Relaxed structures: C2/m Al2O3(100) on I-42d MgGeAs2(100)

4 cells of Al2O3(100) on 1 of MgGeAs2(100), with [010] along [010]; the film is strained by +2.4% and −1.3% in the plane and −0.1% along its normal. The learned potential PET-MAD placed the film on the substrate, for up to three pairs of terminations. DFT then relaxed up to 6 Å on each side of the interface, with the rest of the substrate held and the rest of the film rigid, and the same atoms of each slab alone.

The interface (64 Al, 32 As, 16 Ge, 16 Mg and 96 O atoms), relaxed in r2SCAN+rVV10:
224
Lattice="5.9442 0 0 0 11.0707 0 0 0 60.48" pbc="T T F"
Ge 5.195 6.564 7.086
As 1.996 1.575 8.614
As 5.16 4.82 8.686
As 0.971 6.608 8.856
As 4.222 9.341 8.867
Mg 0.305 10.849 8.877
Ge 2.981 0.026 10.196
Mg 0.186 2.727 10.155
Mg 3.047 5.483 10.182
Ge 5.836 8.231 10.378
As 1.452 9.689 11.574
As 4.361 1.4 11.708
As 4.523 6.864 11.843
As 1.506 4.16 11.886
Mg 0 0 13.244
Ge 2.972 2.768 13.244
Ge 0 5.535 13.244
Mg 2.972 8.303 13.244
As 4.458 4.152 14.583
As 1.633 1.384 14.73
As 1.339 6.919 14.73
As 4.458 9.687 14.877
Ge 2.972 0 16.216
Mg 0 2.768 16.216
Mg 2.972 5.535 16.216
Ge 0 8.303 16.216
As 1.486 9.687 17.556
As 4.311 1.384 17.702
As 4.605 6.919 17.702
As 1.486 4.152 17.849
Mg 0 0 19.188
Ge 2.972 2.768 19.188
Ge 0 5.535 19.188
Mg 2.972 8.303 19.188
As 4.458 4.152 20.528
As 1.633 1.384 20.674
As 1.339 6.919 20.674
As 4.458 9.687 20.821
Ge 2.972 0 22.161
Mg 0 2.768 22.161
Mg 2.972 5.535 22.161
Ge 0 8.303 22.161
As 1.486 9.687 23.5
As 4.311 1.384 23.647
As 4.605 6.919 23.647
As 1.486 4.152 23.793
Mg 0 0 25.133
Ge 2.972 2.768 25.133
Ge 0 5.535 25.133
Mg 2.972 8.303 25.133
As 4.46 4.128 26.485
As 1.627 1.41 26.637
As 1.325 6.952 26.614
As 4.451 9.675 26.715
Ge 2.947 11.01 28.048
Mg 3.03 5.611 28.076
Ge 5.85 8.267 28.122
Mg 5.928 2.746 28.169
As 1.251 9.907 29.454
As 4.828 6.708 29.615
As 4.442 1.026 29.709
As 1.355 4.346 29.843
Ge 2.88 2.683 30.205
Mg 2.934 8.176 30.338
O 3.015 3.018 32.296
O 2.932 8.581 32.337
O 5.903 0.051 32.537
O 5.857 3.148 32.472
Al 1.37 4.405 32.504
O 2.948 5.518 32.517
O 5.884 8.702 32.472
O 2.936 11.032 32.526
O 5.86 5.587 32.559
Al 1.405 9.909 32.604
Al 4.446 4.378 32.693
Al 4.46 9.922 32.695
Al 2.949 1.533 33.334
Al 5.902 1.617 33.334
Al 5.884 7.157 33.328
Al 2.931 7.077 33.35
O 1.463 1.621 34.286
O 4.414 1.604 34.312
O 1.44 7.154 34.292
O 4.404 7.161 34.314
O 1.452 4.29 34.408
O 4.392 4.286 34.493
O 1.453 9.832 34.461
O 4.405 9.834 34.499
Al 2.9 4.34 35.404
Al 5.915 4.34 35.374
Al 2.918 9.88 35.427
Al 5.912 9.878 35.409
O 2.925 0.353 36.223
O 5.908 0.351 36.21
Al 1.445 1.501 36.175
Al 4.416 1.494 36.18
O 2.916 5.883 36.208
O 5.902 5.878 36.196
Al 1.436 7.03 36.175
Al 4.41 7.021 36.18
O 5.908 2.844 36.347
O 2.917 2.841 36.36
O 2.921 8.374 36.365
O 5.903 8.373 36.358
O 1.438 1.662 38.096
O 4.41 1.662 38.096
O 1.438 7.198 38.096
O 4.41 7.198 38.096
Al 2.925 3.018 38.267
Al 5.897 3.018 38.267
O 1.439 4.167 38.252
O 4.411 4.167 38.252
Al 2.925 8.553 38.267
Al 5.897 8.553 38.267
O 1.439 9.702 38.252
O 4.411 9.702 38.252
Al 1.438 0.172 39.073
Al 4.41 0.172 39.073
Al 1.438 5.708 39.073
Al 4.41 5.708 39.073
O 2.924 0.225 40.024
O 5.896 0.225 40.024
O 2.924 5.76 40.024
O 5.896 5.76 40.024
O 2.925 2.877 40.125
O 5.897 2.877 40.125
O 2.925 8.413 40.125
O 5.897 8.413 40.125
Al 1.439 2.929 41.076
Al 4.411 2.929 41.076
Al 1.439 8.464 41.076
Al 4.411 8.464 41.076
Al 2.923 0.084 41.882
Al 5.896 0.084 41.882
O 1.438 4.471 41.894
O 4.41 4.471 41.894
Al 2.923 5.619 41.882
Al 5.896 5.619 41.882
O 1.438 10.006 41.894
O 4.41 10.006 41.894
O 1.439 1.439 42.053
O 4.411 1.439 42.053
O 1.439 6.975 42.053
O 4.411 6.975 42.053
O 2.924 0.256 43.789
O 5.896 0.256 43.789
O 2.924 5.791 43.789
O 5.896 5.791 43.789
O 2.925 2.761 43.945
O 5.897 2.761 43.945
O 2.925 8.296 43.945
O 5.897 8.296 43.945
Al 1.439 1.612 43.96
Al 4.411 1.612 43.96
Al 1.439 7.147 43.96
Al 4.411 7.147 43.96
Al 2.924 4.301 44.766
Al 5.896 4.301 44.766
Al 2.924 9.837 44.766
Al 5.896 9.837 44.766
O 1.438 4.354 45.717
O 4.41 4.354 45.717
O 1.438 9.889 45.717
O 4.41 9.889 45.717
O 1.439 1.471 45.818
O 4.411 1.471 45.818
O 1.439 7.006 45.818
O 4.411 7.006 45.818
Al 2.925 1.523 46.769
Al 5.897 1.523 46.769
Al 2.925 7.058 46.769
Al 5.897 7.058 46.769
O 2.924 3.065 47.587
O 5.896 3.065 47.587
Al 1.437 4.213 47.575
Al 4.41 4.213 47.575
O 2.924 8.6 47.587
O 5.896 8.6 47.587
Al 1.437 9.749 47.575
Al 4.41 9.749 47.575
O 2.925 0.033 47.746
O 5.897 0.033 47.746
O 2.925 5.568 47.746
O 5.897 5.568 47.746
O 1.438 4.391 49.476
O 4.41 4.391 49.476
O 1.438 9.926 49.476
O 4.41 9.926 49.476
O 1.439 1.338 49.604
O 4.411 1.338 49.604
O 1.439 6.873 49.604
O 4.411 6.873 49.604
Al 2.925 0.199 49.673
Al 5.897 0.199 49.673
Al 2.925 5.734 49.673
Al 5.897 5.734 49.673
Al 1.439 2.88 50.4
Al 4.411 2.88 50.4
Al 1.439 8.415 50.4
Al 4.411 8.415 50.4
O 2.925 2.916 51.333
O 5.897 2.916 51.333
O 2.925 8.451 51.333
O 5.897 8.451 51.333
O 2.925 0.095 51.556
O 5.898 0.095 51.556
O 2.925 5.63 51.556
O 5.898 5.63 51.556
Al 1.44 0.115 52.544
Al 4.412 0.115 52.544
Al 1.44 5.651 52.544
Al 4.412 5.651 52.544
Al 2.925 2.893 53.149
Al 5.897 2.893 53.149
Al 2.925 8.428 53.149
Al 5.897 8.428 53.149
O 1.439 1.686 53.374
O 4.411 1.686 53.374
O 1.438 4.091 53.399
O 4.41 4.091 53.399
O 1.439 7.221 53.374
O 4.411 7.221 53.374
O 1.438 9.627 53.399
O 4.41 9.627 53.399

The strained slab of C2/m Al2O3(100) alone (64 Al and 96 O atoms), relaxed in r2SCAN+rVV10:
160
Lattice="5.9442 0 0 0 11.0707 0 0 0 34.56" pbc="T T F"
O 2.918 0.005 6.825
O 5.89 0.005 6.825
O 2.918 3.128 6.8
O 5.89 3.127 6.799
O 2.918 5.54 6.825
O 5.89 5.541 6.825
O 2.918 8.663 6.8
O 5.89 8.663 6.799
Al 1.432 4.33 7.045
Al 4.404 4.33 7.045
Al 1.432 9.865 7.045
Al 4.404 9.865 7.045
Al 2.918 1.572 7.657
Al 5.891 1.572 7.657
Al 2.918 7.108 7.657
Al 5.891 7.108 7.657
O 1.433 1.593 8.642
O 4.404 1.593 8.642
O 1.432 7.128 8.642
O 4.404 7.128 8.642
O 1.431 4.306 8.858
O 4.403 4.306 8.859
O 1.431 9.842 8.859
O 4.403 9.842 8.858
Al 2.917 4.342 9.792
Al 5.889 4.342 9.792
Al 2.917 9.878 9.792
Al 5.889 9.877 9.792
Al 1.431 1.489 10.529
Al 4.403 1.489 10.529
Al 1.431 7.024 10.529
Al 4.403 7.024 10.529
O 5.889 0.349 10.582
O 2.917 0.35 10.582
O 2.917 5.885 10.582
O 5.889 5.886 10.582
O 2.917 2.831 10.718
O 5.889 2.832 10.718
O 2.917 8.367 10.718
O 5.889 8.366 10.718
O 1.431 1.656 12.455
O 4.403 1.656 12.455
O 1.431 7.191 12.455
O 4.403 7.191 12.455
Al 2.918 3.012 12.626
Al 5.89 3.012 12.626
O 1.432 4.161 12.611
O 4.404 4.161 12.611
Al 2.918 8.547 12.626
Al 5.89 8.547 12.626
O 1.432 9.696 12.611
O 4.404 9.696 12.611
Al 1.431 0.166 13.432
Al 4.403 0.166 13.432
Al 1.431 5.701 13.432
Al 4.403 5.701 13.432
O 2.917 0.218 14.383
O 5.889 0.218 14.383
O 2.917 5.754 14.383
O 5.889 5.754 14.383
O 2.918 2.871 14.484
O 5.89 2.871 14.484
O 2.918 8.406 14.484
O 5.89 8.406 14.484
Al 1.432 2.923 15.435
Al 4.404 2.923 15.435
Al 1.432 8.458 15.435
Al 4.404 8.458 15.435
Al 2.916 0.078 16.241
Al 5.888 0.078 16.241
Al 2.916 5.613 16.241
Al 5.888 5.613 16.241
O 1.431 4.465 16.253
O 4.403 4.465 16.253
O 1.431 10 16.253
O 4.403 10 16.253
O 1.432 1.433 16.413
O 4.404 1.433 16.413
O 1.432 6.968 16.413
O 4.404 6.968 16.413
O 2.917 0.25 18.148
O 5.889 0.25 18.148
O 2.917 5.785 18.148
O 5.889 5.785 18.148
Al 1.432 1.605 18.319
Al 4.404 1.605 18.319
O 2.918 2.754 18.304
O 5.89 2.754 18.304
Al 1.432 7.141 18.319
Al 4.404 7.141 18.319
O 2.918 8.29 18.304
O 5.89 8.29 18.304
Al 2.917 4.295 19.125
Al 5.889 4.295 19.125
Al 2.917 9.83 19.125
Al 5.889 9.83 19.125
O 1.431 4.348 20.076
O 4.403 4.348 20.076
O 1.431 9.883 20.076
O 4.403 9.883 20.076
O 1.432 1.465 20.177
O 4.404 1.465 20.177
O 1.432 7 20.177
O 4.404 7 20.177
Al 2.918 1.516 21.128
Al 5.89 1.516 21.128
Al 2.918 7.052 21.128
Al 5.89 7.052 21.128
O 2.917 3.058 21.946
O 5.889 3.058 21.946
Al 1.43 4.207 21.934
Al 4.402 4.207 21.934
O 2.917 8.594 21.946
O 5.889 8.594 21.946
Al 1.43 9.742 21.934
Al 4.402 9.742 21.934
O 2.918 0.027 22.105
O 5.89 0.027 22.105
O 2.918 5.562 22.105
O 5.89 5.562 22.105
O 1.431 4.384 23.835
O 4.403 4.384 23.835
O 1.431 9.919 23.835
O 4.403 9.919 23.835
Al 2.918 0.192 24.032
Al 5.89 0.192 24.032
O 1.432 1.331 23.963
O 4.404 1.331 23.963
Al 2.918 5.728 24.032
Al 5.89 5.728 24.032
O 1.432 6.867 23.963
O 4.404 6.867 23.963
Al 1.432 2.874 24.76
Al 4.404 2.874 24.76
Al 1.432 8.409 24.76
Al 4.404 8.409 24.76
O 2.918 2.909 25.692
O 5.89 2.909 25.692
O 2.918 8.445 25.692
O 5.89 8.445 25.692
O 2.918 0.089 25.916
O 5.891 0.089 25.916
O 2.918 5.624 25.916
O 5.891 5.624 25.916
Al 1.433 0.109 26.903
Al 4.405 0.109 26.903
Al 1.433 5.644 26.903
Al 4.405 5.644 26.903
Al 2.918 2.887 27.508
Al 5.89 2.887 27.508
Al 2.918 8.422 27.508
Al 5.89 8.422 27.508
O 1.432 1.68 27.733
O 4.404 1.68 27.733
O 1.432 7.215 27.733
O 4.404 7.215 27.733
O 1.431 4.085 27.758
O 4.403 4.085 27.758
O 1.431 9.62 27.758
O 4.403 9.62 27.758

The interface (64 Al, 32 As, 16 Ge, 16 Mg and 96 O atoms), relaxed in r2SCAN+rVV10:
224
Lattice="5.9442 0 0 0 11.0707 0 0 0 60.48" pbc="T T F"
As 1.132 0.445 6.599
As 5.215 9.897 6.812
Ge 0.494 8.209 8.187
Ge 3.019 10.814 8.183
Mg 0.389 2.212 8.361
Mg 2.403 6.348 8.574
As 4.199 1.449 9.519
As 4.728 6.975 9.513
As 1.48 4.18 9.725
As 1.678 9.609 9.804
Mg 5.89 0.035 11.094
Ge 2.978 2.789 11.119
Ge 5.895 5.535 11.098
Mg 3.146 8.166 11.246
As 4.458 4.152 12.47
As 1.633 1.384 12.616
As 1.339 6.919 12.616
As 4.458 9.687 12.763
Ge 2.972 0 14.102
Mg 0 2.768 14.102
Mg 2.972 5.535 14.102
Ge 0 8.303 14.102
As 1.486 9.687 15.442
As 4.311 1.384 15.588
As 4.605 6.919 15.588
As 1.486 4.152 15.735
Mg 0 0 17.074
Ge 2.972 2.768 17.074
Ge 0 5.535 17.074
Mg 2.972 8.303 17.074
As 4.458 4.152 18.414
As 1.633 1.384 18.561
As 1.339 6.919 18.561
As 4.458 9.687 18.707
Ge 2.972 0 20.047
Mg 0 2.768 20.047
Mg 2.972 5.535 20.047
Ge 0 8.303 20.047
As 1.486 9.687 21.386
As 4.311 1.384 21.533
As 4.605 6.919 21.533
As 1.486 4.152 21.679
Mg 0 0 23.019
Ge 2.972 2.768 23.019
Ge 0 5.535 23.019
Mg 2.972 8.303 23.019
As 4.458 4.152 24.358
As 1.633 1.384 24.505
As 1.339 6.919 24.505
As 4.458 9.687 24.652
Mg 5.731 2.583 25.875
Mg 2.989 5.541 26.03
Ge 5.937 8.33 25.993
Ge 3.006 11.054 26.021
As 1.289 4.019 27.285
As 1.456 9.742 27.397
As 4.685 6.97 27.537
As 4.179 1.404 27.612
Mg 0.504 0.769 28.683
Mg 2.686 7.914 28.788
Ge 2.451 2.628 28.922
Ge 5.865 5.266 28.852
As 3.721 4.363 30.229
As 1.825 6.036 30.318
O 0.073 2.108 32.944
O 0.064 7.653 32.939
O 3.083 7.658 32.944
O 0.078 10.764 32.897
O 3.05 10.766 32.909
O 3.046 2.111 32.966
O 0.044 5.219 32.967
O 3.076 5.229 33.042
Al 1.563 6.42 33.077
Al 1.563 0.901 33.178
Al 4.532 0.901 33.18
Al 4.543 6.435 33.204
Al 0.069 3.67 33.804
Al 3.052 3.664 33.837
Al 0.08 9.208 33.781
Al 3.056 9.21 33.789
O 1.552 3.672 34.791
O 4.542 3.666 34.803
O 1.566 9.245 34.764
O 4.542 9.248 34.772
O 1.559 6.424 34.947
O 1.56 0.872 34.988
O 4.536 0.872 34.989
O 4.544 6.425 35.009
Al 0.076 0.911 35.932
Al 3.048 0.909 35.928
Al 0.095 6.446 35.913
Al 3.036 6.444 35.899
O 0.077 2.446 36.735
O 3.047 2.449 36.723
Al 1.56 3.593 36.671
Al 4.537 3.591 36.673
O 0.085 7.99 36.713
O 3.046 7.989 36.703
Al 1.565 9.128 36.658
Al 4.538 9.121 36.66
O 3.044 4.938 36.845
O 0.083 4.937 36.851
O 0.078 10.471 36.852
O 3.049 10.47 36.851
O 1.563 3.761 38.59
O 4.535 3.761 38.59
O 1.563 9.297 38.59
O 4.535 9.297 38.59
O 1.563 0.731 38.745
O 4.536 0.731 38.745
O 1.563 6.266 38.745
O 4.536 6.266 38.745
Al 0.077 5.117 38.761
Al 3.05 5.117 38.761
Al 0.077 10.653 38.761
Al 3.05 10.653 38.761
Al 1.563 2.271 39.566
Al 4.535 2.271 39.566
Al 1.563 7.807 39.566
Al 4.535 7.807 39.566
O 0.077 2.324 40.518
O 3.049 2.324 40.518
O 0.077 7.859 40.518
O 3.049 7.859 40.518
O 0.077 4.977 40.618
O 3.049 4.977 40.618
O 0.077 10.512 40.618
O 3.049 10.512 40.618
Al 1.563 5.028 41.57
Al 4.536 5.028 41.57
Al 1.563 10.563 41.57
Al 4.536 10.563 41.57
O 1.563 1.035 42.388
O 4.535 1.035 42.388
Al 0.076 2.183 42.376
Al 3.048 2.183 42.376
O 1.563 6.57 42.388
O 4.535 6.57 42.388
Al 0.076 7.719 42.376
Al 3.048 7.719 42.376
O 1.563 3.539 42.547
O 4.535 3.539 42.547
O 1.563 9.074 42.547
O 4.535 9.074 42.547
O 0.077 2.355 44.283
O 3.049 2.355 44.283
O 0.077 7.891 44.283
O 3.049 7.891 44.283
O 0.077 4.86 44.438
O 3.05 4.86 44.438
O 0.077 10.395 44.438
O 3.05 10.395 44.438
Al 1.563 3.711 44.454
Al 4.536 3.711 44.454
Al 1.563 9.246 44.454
Al 4.536 9.246 44.454
Al 0.077 0.865 45.259
Al 3.049 0.865 45.259
Al 0.077 6.401 45.259
Al 3.049 6.401 45.259
O 1.563 0.918 46.211
O 4.535 0.918 46.211
O 1.563 6.453 46.211
O 4.535 6.453 46.211
O 1.563 3.57 46.311
O 4.536 3.57 46.311
O 1.563 9.106 46.311
O 4.536 9.106 46.311
Al 0.077 3.622 47.263
Al 3.049 3.622 47.263
Al 0.077 9.157 47.263
Al 3.049 9.157 47.263
Al 1.562 0.777 48.069
Al 4.534 0.777 48.069
O 0.077 5.164 48.081
O 3.049 5.164 48.081
Al 1.562 6.312 48.069
Al 4.534 6.312 48.069
O 0.077 10.699 48.081
O 3.049 10.699 48.081
O 0.077 2.132 48.24
O 3.049 2.132 48.24
O 0.077 7.668 48.24
O 3.049 7.668 48.24
O 1.563 0.954 49.969
O 4.535 0.954 49.969
O 1.563 6.49 49.969
O 4.535 6.49 49.969
O 1.563 3.437 50.098
O 4.536 3.437 50.098
O 1.563 8.972 50.098
O 4.536 8.972 50.098
Al 0.077 2.298 50.167
Al 3.049 2.298 50.167
Al 0.077 7.833 50.167
Al 3.049 7.833 50.167
Al 1.563 4.979 50.894
Al 4.535 4.979 50.894
Al 1.563 10.515 50.894
Al 4.535 10.515 50.894
O 0.077 5.015 51.827
O 3.049 5.015 51.827
O 0.077 10.55 51.827
O 3.049 10.55 51.827
O 0.078 2.194 52.05
O 3.05 2.194 52.05
O 0.078 7.729 52.05
O 3.05 7.729 52.05
Al 1.564 2.215 53.038
Al 4.537 2.215 53.038
Al 1.564 7.75 53.038
Al 4.537 7.75 53.038
Al 0.078 4.992 53.643
Al 3.05 4.992 53.643
Al 0.078 10.527 53.643
Al 3.05 10.527 53.643
O 1.563 0.655 53.893
O 4.535 0.655 53.893
O 1.564 3.785 53.868
O 4.536 3.785 53.868
O 1.563 6.191 53.893
O 4.535 6.191 53.893
O 1.564 9.321 53.868
O 4.536 9.321 53.868
